Relaxed structures: F-43m VFeSb(100) on Fm-3m CoO(100)

2 cells of VFeSb(100) on 2 of CoO(100), with [001] along [01-1]; the film is strained by +4.0% and +3.8% in the plane and −2.1% along its normal. The learned potential PET-MAD placed the film on the substrate, for up to three pairs of terminations. DFT then relaxed up to 6 Å on each side of the interface, with the rest of the substrate held and the rest of the film rigid, and the same atoms of each slab alone.

The strained slab of F-43m VFeSb(100) alone (16 Fe, 16 Sb and 16 V atoms), relaxed in r2SCAN+rVV10:
48
Lattice="0 5.9572 0 -5.9647 0 0 0 0 35.84" pbc="T T F"
Fe -4.197 4.714 7.166
Sb -0.156 0.156 7.966
Sb -2.797 2.79 7.965
V -3.124 5.787 8.148
V -5.8 3.111 8.292
Fe -4.51 1.555 9.505
Fe -1.394 4.4 9.503
V -2.968 2.954 10.852
V -5.958 5.94 10.852
Sb -2.972 5.935 10.899
Sb -5.96 2.953 10.982
Fe -1.482 1.466 12.302
Fe -4.464 4.445 12.302
V -5.956 2.955 13.706
Sb -2.973 2.955 13.706
Sb -5.956 5.934 13.706
V -2.973 5.934 13.706
Fe -4.464 1.466 15.11
Fe -1.482 4.445 15.11
Sb -5.956 2.955 16.514
V -2.973 2.955 16.514
V -5.956 5.934 16.514
Sb -2.973 5.934 16.514
Fe -1.482 1.466 17.918
Fe -4.464 4.445 17.918
V -5.956 2.955 19.322
Sb -2.973 2.955 19.322
Sb -5.956 5.934 19.322
V -2.973 5.934 19.322
Fe -4.464 1.466 20.726
Fe -1.482 4.445 20.726
Sb -5.956 2.955 22.13
V -2.973 2.955 22.13
V -5.956 5.934 22.13
Sb -2.973 5.934 22.13
Fe -1.482 1.466 23.534
Fe -4.464 4.445 23.534
Sb -2.97 2.958 24.901
Sb -5.955 5.938 24.902
V -5.951 2.959 24.989
V -2.971 5.939 24.989
Fe -4.464 1.472 26.338
Fe -1.482 4.45 26.339
V -0.212 0.197 27.587
V -2.754 2.742 27.583
Sb -5.767 3.155 27.887
Sb -3.168 5.747 27.887
Fe -1.48 1.471 28.785
